Relaxed structures from a DFT study of an N vacancy near the interface of Al2O3 on GaN(0001)

They can include metastable forms and reference structures, such as a clean host or a free molecule. Learned potentials proposed many of the starting structures, and made any amorphous part.

A periodic cell (Al52Ga75H4N74O79, charge -4, net moment 1 μB), relaxed in r2SCAN:
284
Lattice="11.4785 0 0 -0.4415 11.47 0 -0.3313 -0.3754 23.6772" pbc="T T T"
N 7.881 5.498 0.017
N 0.806 10.089 0.013
N 8.756 2.459 0.096
N 2.541 4.004 0.059
N 10.969 4.789 0.11
N 4.769 6.269 0.14
N 6.976 8.555 0.137
N 6.557 0.173 0.221
N 0.342 1.69 0.165
N 1.701 7.064 0.227
N 3.925 9.367 0.177
N 10.058 7.835 0.274
N 9.168 10.89 0.271
Ga 5.175 1.486 0.669
Ga 2.167 2.183 0.684
Ga 7.372 3.74 0.68
Ga 4.336 4.469 0.731
Ga 2.557 10.625 0.745
Ga 10.491 3.014 0.779
Ga 1.241 5.246 0.796
Ga 9.594 6.004 0.814
Ga 6.573 6.749 0.776
Ga 3.497 7.571 0.814
Ga 0.358 8.357 0.829
Ga 5.685 9.83 0.836
Ga 10.981 11.341 0.798
Ga 8.315 0.737 0.859
Ga 8.698 9.084 0.89
N 5.199 1.443 2.648
N 2.12 2.179 2.632
N 10.518 2.984 2.721
N 7.414 3.731 2.667
N 4.344 4.492 2.669
N 1.251 5.259 2.717
N 6.55 6.785 2.727
N 3.456 7.558 2.736
N 2.552 10.612 2.696
N 10.961 11.372 2.732
N 8.301 0.698 2.778
N 9.635 6.011 2.755
N 0.361 8.328 2.752
N 8.732 9.09 2.805
N 5.66 9.854 2.763
Ga 3.444 0.929 3.339
Ga 5.657 3.216 3.339
Ga 2.581 3.958 3.314
Ga 6.518 0.187 3.381
Ga 0.364 1.699 3.364
Ga 8.747 2.493 3.394
Ga 10.985 4.756 3.433
Ga 7.863 5.497 3.384
Ga 4.775 6.267 3.366
Ga 1.687 7.034 3.4
Ga 10.071 7.799 3.408
Ga 6.966 8.565 3.422
Ga 3.876 9.345 3.387
Ga 0.804 10.107 3.408
Ga 9.189 10.884 3.413
N 2.618 3.909 5.208
N 6.527 0.174 5.326
N 3.443 0.904 5.288
N 0.346 1.691 5.31
N 8.759 2.475 5.344
N 5.671 3.212 5.293
N 7.868 5.513 5.332
N 4.763 6.279 5.311
N 1.67 7.04 5.314
N 10.06 7.802 5.347
N 3.871 9.337 5.331
N 0.782 10.104 5.342
N 11.007 4.761 5.376
N 6.966 8.58 5.359
N 9.181 10.876 5.355
Ga 4.317 4.477 5.931
Ga 11.391 -0.08 6.002
Ga 8.294 0.688 5.986
Ga 5.19 1.442 5.954
Ga 2.119 2.187 5.95
Ga 10.536 2.995 6.022
Ga 7.417 3.735 5.981
Ga 9.651 6.005 6.01
Ga 6.527 6.782 5.973
Ga 3.408 7.542 5.983
Ga 0.354 8.302 5.998
Ga 8.746 9.082 5.996
Ga 5.629 9.862 5.98
Ga 2.545 10.612 5.982
Ga 1.372 5.201 6.155
N 8.267 0.681 7.94
N 5.164 1.447 7.904
N 2.085 2.119 7.901
N 7.379 3.739 7.935
N 4.275 4.492 7.873
N 6.5 6.809 7.917
N 3.339 7.543 7.926
N 0.281 8.383 7.935
N 8.723 9.095 7.946
N 5.595 9.88 7.929
N 2.52 10.611 7.93
N -0.113 -0.073 7.954
N 10.502 3.01 7.971
N 9.593 6.013 7.951
Ga 2.313 4.058 8.333
Ga 5.58 3.24 8.523
Ga 4.695 6.283 8.483
Ga 6.939 8.612 8.525
Ga 3.813 9.315 8.546
Ga 6.486 0.204 8.576
Ga 3.41 0.921 8.57
Ga 0.319 1.709 8.601
Ga 8.738 2.479 8.555
Ga 7.831 5.529 8.57
Ga 1.456 6.899 8.551
Ga 10.041 7.783 8.593
Ga 0.761 10.105 8.605
Ga 9.168 10.887 8.582
Ga 11.096 4.865 8.703
N 2.56 3.996 10.447
N 4.732 6.336 10.419
N 6.432 0.268 10.546
N 3.369 0.926 10.542
N 8.694 2.446 10.509
N 5.59 3.253 10.473
N 7.757 5.547 10.548
N 6.946 8.679 10.468
N 3.822 9.379 10.496
N 9.176 10.895 10.54
N 0.294 1.641 10.617
N 10.023 7.765 10.568
N 0.762 10.036 10.581
N 10.764 4.744 10.742
N 1.663 7.058 10.657
Ga 4.304 4.571 11.039
Ga 1.162 5.219 10.952
Ga 2.075 2.247 11.101
Ga 7.359 3.728 11.053
Ga 6.451 6.879 11.065
Ga 3.433 7.593 11.1
Ga 8.737 9.118 11.089
Ga 5.585 9.932 11.073
Ga 8.237 0.672 11.189
Ga 5.075 1.542 11.2
Ga 10.431 2.926 11.166
Ga 2.501 10.612 11.189
Ga 9.475 6.031 11.314
Ga 0.305 8.245 11.256
Ga -0.542 11.286 11.282
H 8.267 0.6 12.727
O 6.524 7.412 12.842
O 7.302 3.36 12.899
O 4.782 4.824 12.908
O 1.149 4.974 12.852
O 3.852 7.527 12.918
O 9.023 8.983 12.941
O 5.29 10.015 12.903
O 4.64 2.039 13.036
O 1.844 2.373 12.978
O -0.286 10.691 13.097
O 2.53 10.826 13.089
O 10.418 2.931 13.15
O 8.945 6.165 13.187
O 0.167 7.843 13.2
Al 0.587 3.497 13.739
Al 8.076 7.698 13.654
Al 5.613 3.387 13.756
Al 5.246 8.397 13.806
Al 8.746 2.917 13.893
Al 4.002 6.074 13.923
Al 0.827 6.349 13.895
Al 4.116 10.901 13.977
Al 10.537 9.18 14.062
Al 3.026 2.355 14.325
Al 1.109 11.121 14.263
O 8.657 1.351 14.772
O -0.318 5.303 14.846
O 2.399 6.219 14.776
Al 9.322 5.776 14.923
O 6.939 8.633 14.874
O 5.566 0.471 14.998
O 4.137 3.664 14.996
O 4.219 9.427 15.002
O 0.445 0.78 15.147
O 5.053 6.864 15.086
O 9.622 7.664 15.139
O 3.118 0.733 15.179
O 8.956 4.049 15.188
O 0.72 9.637 15.24
O 9.441 10.263 15.224
Al 10.169 0.516 15.336
O 6.637 2.993 15.251
O 1.443 3.117 15.297
Al 7.033 1.189 15.589
O 7.504 5.956 15.7
Al 7.963 9.646 15.941
Al 6.475 7.331 16.133
Al 7.456 4.232 16.305
Al 4.515 0.854 16.489
Al 2.399 6.496 16.516
Al 0.688 1.991 16.57
Al -0.177 5.089 16.622
O 7.253 11.096 16.557
Al 4.342 3.98 16.722
Al 4.054 9.162 16.687
O 10.369 1.452 16.807
O 2.572 8.219 16.867
Al 0.973 9.126 16.89
O 9.712 5.851 16.974
O 0.744 6.485 16.987
Al 9.608 7.637 17.033
O 7.958 8.3 17.107
O 6.159 1.444 17.211
O 3.836 2.379 17.28
O 5.922 4.522 17.392
O 3.239 5.236 17.418
O 5.322 8.068 17.361
O 10.769 8.921 17.444
O 0.006 3.56 17.465
O 3.989 10.769 17.46
O 8.522 3.819 17.771
Al 9.606 2.47 17.987
Al 7.169 0.376 18.073
O 1.523 1.39 18.077
O 1.567 9.877 18.465
O 8.526 1.202 18.722
Al 9.068 5.369 18.69
Al 3.331 2.335 18.971
O 9.704 7.251 19.013
Al 5.08 7.688 19.075
Al 10.273 9.308 19.133
Al 1.542 -0.002 19.19
Al 5.905 4.646 19.22
O 5.924 10.811 19.249
O 2.149 3.686 19.312
O 8.685 10.141 19.329
O -0.621 11.03 19.303
Al 0.329 3.488 19.357
O 10.73 4.979 19.4
Al 2.941 5.329 19.366
O 4.66 6.022 19.418
O 3.758 8.832 19.399
Al 4.106 10.671 19.357
O 10.592 2.209 19.476
O 1.703 6.655 19.477
O 3.408 0.616 19.579
Al 1.96 8.463 19.641
Al 9.877 0.518 19.664
O 4.822 3.274 19.669
O 7.553 5.223 19.695
Al -0.175 6.676 19.796
O 6.518 8.103 19.924
Al 7.127 9.695 19.856
O 0.139 8.51 20.063
O 1.596 -0.272 21.113
O 6.758 2.099 21.302
O 0.552 3.649 21.277
O 3.066 5.128 21.281
O 3.993 10.63 21.302
O 9.33 0.636 21.389
O 3.406 2.288 21.52
O 5.825 4.781 21.494
O 10.792 6.318 21.53
O 2.063 8.672 21.454
Al 5.26 2.937 21.561
O 8.984 3.863 21.555
O 7.256 9.767 21.621
Al 3.174 0.463 21.677
Al 7.623 5.14 21.66
O 8.035 6.931 21.706
O 4.84 7.652 21.709
O 10.031 9.269 21.698
Al 0.493 9.603 21.762
Al 8.363 2.142 21.896
Al 2.244 3.646 21.866
Al 10.625 4.523 21.924
Al 6.646 8.077 21.893
Al 4.493 5.901 21.969
Al 3.683 9.017 22.015
Al 9.644 7.529 22.133
Al 8.779 10.488 22.139
H -0.026 1.291 22.821
H 6.266 -0.236 22.878
H 1.366 6.718 22.884
N 3.111 0.504 23.625
N 5.28 2.864 23.608

A periodic cell (Al52Ga75H4N74O79, charge -4, net moment 1 μB), relaxed in r2SCAN:
284
Lattice="11.4785 0 0 -0.4415 11.47 0 -0.3313 -0.3754 23.6772" pbc="T T T"
N 7.879 5.497 0.02
N 0.805 10.092 0.011
N 8.755 2.459 0.099
N 2.54 4.004 0.061
N 10.968 4.789 0.109
N 4.77 6.267 0.14
N 6.975 8.555 0.139
N 6.557 0.173 0.224
N 0.342 1.692 0.167
N 1.701 7.066 0.223
N 3.925 9.369 0.175
N 10.055 7.834 0.27
N 9.167 10.89 0.271
Ga 5.174 1.486 0.674
Ga 2.167 2.186 0.689
Ga 7.37 3.74 0.685
Ga 4.333 4.469 0.736
Ga 2.557 10.626 0.744
Ga 10.49 3.016 0.781
Ga 1.24 5.247 0.796
Ga 9.594 6.004 0.814
Ga 6.572 6.748 0.779
Ga 3.5 7.571 0.808
Ga 0.355 8.36 0.822
Ga 5.685 9.83 0.837
Ga 10.98 11.343 0.798
Ga 8.315 0.736 0.86
Ga 8.698 9.083 0.89
N 2.118 2.184 2.635
N 5.199 1.445 2.651
N 10.516 2.986 2.72
N 7.41 3.732 2.67
N 4.338 4.492 2.673
N 1.249 5.265 2.713
N 6.549 6.784 2.728
N 3.462 7.561 2.726
N 0.355 8.337 2.74
N 2.552 10.615 2.693
N 10.957 11.376 2.728
N 8.3 0.698 2.778
N 9.633 6.011 2.752
N 8.729 9.091 2.804
N 5.66 9.856 2.762
Ga 3.441 0.933 3.342
Ga 5.65 3.219 3.348
Ga 2.574 3.965 3.331
Ga 6.517 0.188 3.383
Ga 0.361 1.702 3.366
Ga 8.744 2.494 3.395
Ga 10.987 4.76 3.437
Ga 7.863 5.498 3.389
Ga 4.772 6.266 3.37
Ga 1.688 7.047 3.385
Ga 10.07 7.799 3.406
Ga 6.964 8.564 3.425
Ga 3.876 9.347 3.385
Ga 0.803 10.111 3.404
Ga 9.188 10.883 3.415
N 2.597 3.923 5.223
N 6.525 0.175 5.324
N 3.44 0.909 5.286
N 0.341 1.693 5.305
N 8.75 2.473 5.339
N 5.66 3.216 5.298
N 7.866 5.511 5.332
N 4.76 6.275 5.311
N 1.674 7.078 5.279
N 10.057 7.8 5.34
N 3.875 9.345 5.324
N 0.78 10.118 5.332
N 11 4.762 5.369
N 6.963 8.576 5.359
N 9.179 10.873 5.354
Ga 4.293 4.477 5.949
Ga 11.389 -0.075 6.004
Ga 8.292 0.686 5.986
Ga 5.185 1.443 5.958
Ga 2.113 2.194 5.959
Ga 10.532 2.996 6.02
Ga 7.409 3.733 5.984
Ga 9.655 6.002 6.017
Ga 6.524 6.776 5.977
Ga 3.406 7.547 5.976
Ga 0.352 8.314 5.987
Ga 8.746 9.077 5.998
Ga 5.628 9.861 5.981
Ga 2.544 10.614 5.981
Ga 1.353 5.253 6.196
N 8.262 0.665 7.937
N 5.167 1.439 7.905
N 2.088 2.057 7.896
N 7.368 3.729 7.935
N 4.233 4.477 7.887
N 6.502 6.79 7.919
N 3.357 7.543 7.913
N 0.266 8.418 7.915
N 8.722 9.078 7.943
N 5.6 9.872 7.927
N 2.528 10.59 7.926
N 11.357 -0.075 7.951
N 10.479 2.977 7.957
N 9.619 5.986 7.953
Ga 2.229 3.992 8.388
Ga 5.563 3.239 8.525
Ga 4.684 6.264 8.484
Ga 1.43 6.888 8.461
Ga 6.939 8.596 8.522
Ga 3.818 9.3 8.545
Ga 6.486 0.195 8.575
Ga 3.418 0.893 8.572
Ga 0.314 1.703 8.598
Ga 8.729 2.466 8.551
Ga 7.849 5.516 8.568
Ga 10.056 7.762 8.585
Ga 0.761 10.111 8.601
Ga 9.168 10.871 8.577
Ga -0.295 4.814 8.701
N 4.738 6.321 10.42
N 6.437 0.256 10.545
N 3.378 0.906 10.545
N 8.701 2.433 10.506
N 5.603 3.241 10.475
N 2.589 3.968 10.5
N 7.764 5.537 10.546
N 6.95 8.668 10.464
N 3.829 9.364 10.495
N 9.179 10.884 10.535
N 0.3 1.629 10.618
N 10.028 7.755 10.56
N 0.766 10.027 10.578
N 1.671 7.04 10.651
N 10.773 4.735 10.755
Ga 1.178 5.202 10.942
Ga 2.084 2.224 11.114
Ga 7.37 3.717 11.05
Ga 4.319 4.557 11.054
Ga 6.456 6.867 11.061
Ga 3.431 7.575 11.094
Ga 8.744 9.105 11.081
Ga 5.589 9.92 11.071
Ga 8.243 0.661 11.188
Ga 5.081 1.533 11.196
Ga 10.439 2.92 11.161
Ga 0.316 8.225 11.238
Ga 2.507 10.594 11.188
Ga 9.485 6.02 11.306
Ga -0.539 11.275 11.277
H 8.273 0.586 12.726
O 6.526 7.41 12.838
O 7.314 3.349 12.898
O 4.808 4.822 12.92
O 1.158 4.953 12.858
O 3.858 7.519 12.916
O 9.026 8.979 12.935
O 5.292 10.011 12.902
O 4.648 2.031 13.036
O 1.843 2.331 12.992
O -0.284 10.688 13.096
O 2.534 10.816 13.088
O 10.426 2.914 13.153
O 8.945 6.162 13.183
O 0.169 7.835 13.194
Al 8.077 7.695 13.646
Al 0.597 3.475 13.733
Al 5.624 3.38 13.755
Al 5.248 8.392 13.801
Al 8.756 2.911 13.893
Al 4.008 6.07 13.923
Al 0.832 6.337 13.884
Al 4.119 10.896 13.977
Al 10.542 9.171 14.053
Al 3.038 2.342 14.324
Al 1.112 11.115 14.257
O 8.665 1.346 14.775
O -0.319 5.314 14.849
O 2.403 6.215 14.775
Al 9.326 5.774 14.916
O 6.943 8.628 14.871
O 5.575 0.463 14.997
O 4.141 3.653 14.996
O 4.222 9.422 15.001
O 5.056 6.861 15.089
O 9.623 7.661 15.138
O 3.13 0.722 15.181
O 0.453 0.769 15.156
O 8.962 4.046 15.188
O 0.727 9.631 15.237
O 9.447 10.257 15.221
Al 10.176 0.509 15.337
O 6.644 2.988 15.253
O 1.443 3.113 15.303
Al 7.041 1.184 15.589
O 7.508 5.952 15.703
Al 7.968 9.64 15.937
Al 6.479 7.328 16.131
Al 7.462 4.229 16.304
Al 4.524 0.847 16.488
Al 2.401 6.488 16.514
Al 0.691 1.987 16.571
Al -0.177 5.085 16.619
O 7.261 11.09 16.558
Al 4.346 3.974 16.72
Al 4.057 9.156 16.685
O 10.375 1.444 16.811
O 2.575 8.213 16.871
Al 0.977 9.123 16.888
O 9.715 5.849 16.983
O 0.751 6.471 17
Al 9.61 7.634 17.028
O 7.962 8.298 17.108
O 6.165 1.437 17.211
O 3.841 2.372 17.279
O 5.925 4.516 17.392
O 3.245 5.23 17.42
O 5.325 8.065 17.363
O 10.775 8.915 17.445
O 0 3.557 17.47
O 3.993 10.763 17.462
O 8.525 3.815 17.774
Al 9.613 2.468 17.987
Al 7.175 0.371 18.072
O 1.53 1.393 18.085
O 1.571 9.875 18.467
O 8.53 1.2 18.724
Al 9.069 5.366 18.692
Al 3.323 2.328 18.964
O 9.707 7.253 19.02
Al 5.082 7.684 19.075
Al 10.274 9.302 19.132
Al 1.544 -0.006 19.193
Al 5.905 4.641 19.217
O 2.148 3.684 19.314
O 8.688 10.139 19.334
O 5.927 10.809 19.251
O -0.618 11.026 19.304
Al 0.329 3.487 19.359
O 10.728 4.975 19.412
Al 2.943 5.325 19.366
O 4.662 6.019 19.422
O 3.761 8.829 19.406
Al 4.11 10.669 19.357
O 10.595 2.205 19.48
O 1.706 6.653 19.485
O 3.411 0.613 19.583
Al 1.962 8.46 19.642
Al 9.879 0.515 19.665
O 4.818 3.272 19.67
O 7.553 5.219 19.697
Al -0.172 6.674 19.797
O 6.518 8.1 19.926
Al 7.129 9.691 19.857
O 0.142 8.51 20.067
O 1.597 -0.271 21.116
O 6.756 2.096 21.308
O 0.553 3.646 21.281
O 3.067 5.125 21.283
O 3.997 10.631 21.306
O 9.331 0.635 21.391
O 3.407 2.287 21.527
O 5.825 4.776 21.499
O 10.794 6.319 21.533
O 2.064 8.673 21.456
Al 5.257 2.936 21.562
O 8.983 3.861 21.558
O 7.255 9.764 21.623
Al 3.176 0.463 21.678
Al 7.622 5.136 21.661
O 8.034 6.927 21.708
O 4.841 7.65 21.713
O 10.031 9.268 21.7
Al 0.494 9.603 21.761
Al 8.361 2.14 21.899
Al 2.245 3.644 21.868
Al 10.625 4.523 21.921
Al 6.646 8.075 21.894
Al 4.494 5.899 21.968
Al 3.685 9.017 22.013
Al 9.643 7.528 22.13
Al 8.778 10.486 22.139
H -0.025 1.295 22.823
H 6.264 -0.234 22.88
H 1.366 6.717 22.88
N 3.111 0.506 23.628
N 5.279 2.864 23.614

A periodic cell (Al52Ga75H4N74O79, charge -3), relaxed in r2SCAN:
284
Lattice="11.4785 0 0 -0.4415 11.47 0 -0.3313 -0.3754 23.6772" pbc="T T T"
N 7.877 5.494 0.017
N 0.807 10.084 0.019
N 8.751 2.451 0.091
N 2.54 3.998 0.056
N 10.965 4.781 0.097
N 4.77 6.268 0.137
N 6.981 8.553 0.14
N 6.556 0.168 0.222
N 0.343 1.675 0.155
N 1.702 7.062 0.221
N 3.926 9.365 0.179
N 10.06 7.832 0.271
N 9.169 10.884 0.271
Ga 5.173 1.48 0.673
Ga 2.166 2.179 0.676
Ga 7.371 3.735 0.677
Ga 4.336 4.467 0.724
Ga 2.559 10.622 0.747
Ga 10.49 3.001 0.759
Ga 1.238 5.241 0.782
Ga 9.592 6.001 0.8
Ga 6.573 6.747 0.774
Ga 3.499 7.567 0.81
Ga 0.358 8.351 0.831
Ga 5.687 9.824 0.835
Ga 10.98 11.33 0.802
Ga 8.316 0.728 0.855
Ga 8.703 9.077 0.893
N 5.197 1.438 2.647
N 2.119 2.17 2.617
N 10.515 2.957 2.693
N 7.413 3.725 2.658
N 4.346 4.49 2.656
N 1.247 5.251 2.699
N 9.629 6.009 2.733
N 6.555 6.781 2.721
N 3.458 7.555 2.73
N 2.552 10.61 2.696
N 10.966 11.356 2.732
N 8.302 0.683 2.771
N 0.368 8.317 2.751
N 8.741 9.08 2.807
N 5.667 9.848 2.758
Ga 3.439 0.931 3.349
Ga 5.653 3.215 3.339
Ga 2.583 3.95 3.296
Ga 6.518 0.182 3.379
Ga 0.368 1.688 3.36
Ga 8.742 2.481 3.381
Ga 10.967 4.737 3.388
Ga 7.865 5.491 3.381
Ga 4.78 6.264 3.36
Ga 1.693 7.021 3.398
Ga 10.081 7.786 3.412
Ga 6.973 8.559 3.424
Ga 3.881 9.346 3.381
Ga 0.81 10.091 3.419
Ga 9.192 10.874 3.416
N 2.623 3.905 5.176
N 6.523 0.176 5.315
N 3.432 0.916 5.291
N 0.352 1.674 5.298
N 8.738 2.456 5.319
N 5.664 3.216 5.281
N 10.961 4.722 5.302
N 7.873 5.505 5.323
N 4.779 6.284 5.291
N 1.691 7.015 5.309
N 3.882 9.354 5.313
N 10.085 7.782 5.352
N 6.982 8.578 5.356
N 0.794 10.076 5.352
N 9.19 10.864 5.353
Ga 4.303 4.488 5.939
Ga 8.292 0.673 5.982
Ga 5.185 1.45 5.955
Ga 2.113 2.219 5.982
Ga 10.518 2.959 5.994
Ga 7.409 3.726 5.978
Ga 9.664 5.979 6.001
Ga 6.54 6.777 5.973
Ga 3.437 7.553 5.968
Ga 0.389 8.262 6.02
Ga 8.77 9.065 6.002
Ga 5.641 9.863 5.977
Ga 2.554 10.621 5.988
Ga -0.513 11.373 6.004
Ga 1.323 5.152 6.075
N 8.263 0.636 7.929
N 5.158 1.465 7.898
N 2.057 2.246 7.913
N 10.421 2.86 7.923
N 7.376 3.73 7.926
N 4.273 4.542 7.853
N 9.67 5.954 7.949
N 6.566 6.808 7.91
N 3.507 7.662 7.886
N 8.792 9.056 7.946
N 5.656 9.904 7.918
N 2.533 10.655 7.931
N -0.517 11.338 7.95
N 0.407 8.237 7.97
Ga 2.091 4.426 8.353
Ga 5.545 3.275 8.51
Ga 4.743 6.3 8.476
Ga 6.985 8.611 8.521
Ga 3.878 9.4 8.546
Ga 6.482 0.222 8.577
Ga 3.372 1.006 8.56
Ga 0.335 1.684 8.587
Ga 8.688 2.427 8.555
Ga 11.048 4.637 8.648
Ga 7.873 5.513 8.567
Ga 1.789 6.904 8.636
Ga 10.117 7.728 8.608
Ga 0.801 10.042 8.605
Ga 9.193 10.866 8.578
N 4.749 6.356 10.415
N 6.435 0.282 10.544
N 3.366 0.945 10.532
N 8.691 2.443 10.505
N 5.59 3.272 10.462
N 2.562 4.008 10.512
N 7.772 5.548 10.539
N 6.967 8.686 10.461
N 3.843 9.402 10.496
N 9.187 10.896 10.532
N 0.296 1.644 10.605
N 10.048 7.759 10.573
N 0.774 10.041 10.577
N 10.766 4.741 10.71
N 1.681 7.093 10.736
Ga 1.168 5.234 10.946
Ga 7.357 3.731 11.046
Ga 4.295 4.588 11.033
Ga 2.076 2.269 11.101
Ga 6.47 6.883 11.064
Ga 3.463 7.616 11.122
Ga 8.758 9.116 11.085
Ga 5.609 9.943 11.074
Ga 8.244 0.67 11.192
Ga 5.07 1.564 11.187
Ga 10.432 2.926 11.161
Ga 2.514 10.632 11.18
Ga -0.089 -0.174 11.271
Ga 9.489 6.021 11.312
Ga 0.318 8.266 11.289
H 8.28 0.584 12.729
O 6.552 7.421 12.84
O 7.305 3.364 12.893
O 4.796 4.841 12.909
O 1.103 4.972 12.857
O 3.882 7.544 12.931
O 9.041 8.996 12.937
O 5.321 10.017 12.904
O 4.638 2.054 13.027
O 1.828 2.347 12.991
O 10.41 2.931 13.142
O -0.268 10.709 13.09
O 2.549 10.838 13.084
O 8.958 6.167 13.184
O 0.162 7.862 13.228
Al 5.614 3.401 13.747
Al 0.582 3.484 13.733
Al 8.102 7.708 13.656
Al 5.277 8.399 13.809
Al 8.742 2.922 13.892
Al 4.011 6.083 13.926
Al 0.819 6.351 13.896
Al 4.136 10.889 13.963
Al 10.55 9.207 14.061
Al 3.03 2.361 14.316
Al 1.123 11.152 14.264
O 8.653 1.357 14.775
O 2.399 6.226 14.771
O -0.331 5.334 14.865
Al 9.321 5.777 14.922
O 6.948 8.633 14.878
O 5.555 0.479 14.991
O 4.131 3.672 14.992
O 4.236 9.428 14.999
O 5.062 6.862 15.095
O 9.6 7.668 15.144
O 3.1 0.749 15.187
O 0.437 0.795 15.15
O 6.633 3 15.248
O 8.958 4.05 15.193
O 0.729 9.668 15.247
O 9.447 10.27 15.227
Al 10.165 0.525 15.342
O 1.425 3.139 15.306
Al 7.026 1.195 15.584
O 7.511 5.957 15.716
Al 7.967 9.65 15.943
Al 6.48 7.334 16.137
Al 7.457 4.232 16.306
Al 4.505 0.856 16.481
Al 2.399 6.495 16.514
Al 0.684 2 16.572
Al -0.178 5.089 16.627
O 7.25 11.099 16.554
Al 4.341 3.983 16.716
Al 4.057 9.162 16.68
O 10.367 1.45 16.822
O 2.571 8.221 16.869
Al 0.979 9.139 16.89
O 9.716 5.855 17.002
O 0.755 6.469 17.016
Al 9.603 7.639 17.03
O 7.959 8.313 17.122
O 6.151 1.445 17.207
O 3.832 2.383 17.276
O 5.919 4.521 17.394
O 3.244 5.239 17.427
O 5.321 8.07 17.368
O 10.778 8.911 17.448
O -0.005 3.564 17.484
O 3.982 10.769 17.46
O 8.517 3.818 17.781
Al 9.598 2.468 17.996
Al 7.16 0.377 18.067
O 1.525 1.406 18.097
O 1.571 9.879 18.476
O 8.517 1.198 18.732
Al 9.065 5.367 18.699
Al 3.311 2.33 18.956
O 9.706 7.259 19.039
Al 5.079 7.686 19.076
Al 10.273 9.299 19.134
Al 1.538 -0.001 19.197
Al 5.899 4.64 19.213
O 5.92 10.808 19.247
O 2.144 3.687 19.329
O -0.621 11.025 19.308
Al 0.323 3.481 19.36
O 10.717 4.97 19.442
Al 2.938 5.329 19.365
O 4.659 6.021 19.437
O 3.758 8.83 19.417
O 8.689 10.139 19.35
Al 4.102 10.671 19.351
O 10.583 2.203 19.489
O 1.702 6.656 19.496
O 3.404 0.616 19.592
Al 1.959 8.462 19.647
Al 9.872 0.51 19.663
O 4.812 3.272 19.674
O 7.545 5.22 19.704
Al -0.173 6.676 19.803
O 6.515 8.1 19.931
Al 7.124 9.692 19.853
O 0.141 8.516 20.078
O 1.59 -0.268 21.128
O 6.748 2.088 21.309
O 0.55 3.63 21.288
O 3.061 5.129 21.29
O 3.996 10.633 21.311
O 9.331 0.633 21.396
O 3.409 2.285 21.537
O 5.821 4.772 21.509
O 10.801 6.322 21.544
O 2.063 8.673 21.465
Al 5.253 2.934 21.555
O 8.975 3.857 21.56
O 7.25 9.766 21.624
Al 3.176 0.461 21.674
Al 7.616 5.134 21.655
O 8.034 6.926 21.714
O 4.843 7.653 21.722
O 10.032 9.268 21.712
Al 0.493 9.6 21.762
Al 8.356 2.135 21.89
Al 2.245 3.642 21.858
Al 10.621 4.521 21.902
Al 6.647 8.075 21.89
Al 4.493 5.901 21.961
Al 3.685 9.017 22.012
Al 9.644 7.528 22.129
Al 8.774 10.483 22.136
H -0.022 1.268 22.812
H 6.261 -0.239 22.879
H 1.367 6.721 22.879
N 3.111 0.5 23.629
N 5.28 2.856 23.615
